Relaxed crystal structures

Ga2Th2O7 (Fd-3m), relaxed in r2SCAN:
{"group": "Fd-3m", "origin": 2, "cell": {"a": 10.385}, "sites": [["Th", "16c", 0, 0, 0], ["Ga", "16d", 0.5, 0.5, 0.5], ["O", "8a", 0.125, 0.125, 0.125], ["O", "48f", 0.4123, 0.125, 0.125]]}

Sc2Ge2O7 (I-42d), relaxed in r2SCAN:
{"group": "I-42d", "cell": {"a": 6.805, "c": 9.617}, "sites": [["Sc", "8d", 0.0131, 0.25, 0.125], ["Ge", "8d", 0.5003, 0.25, 0.125], ["O", "4a", 0, 0, 0], ["O", "8c", 0, 0, 0.2927], ["O", "16e", 0.2919, 0.2947, 0.0014]]}
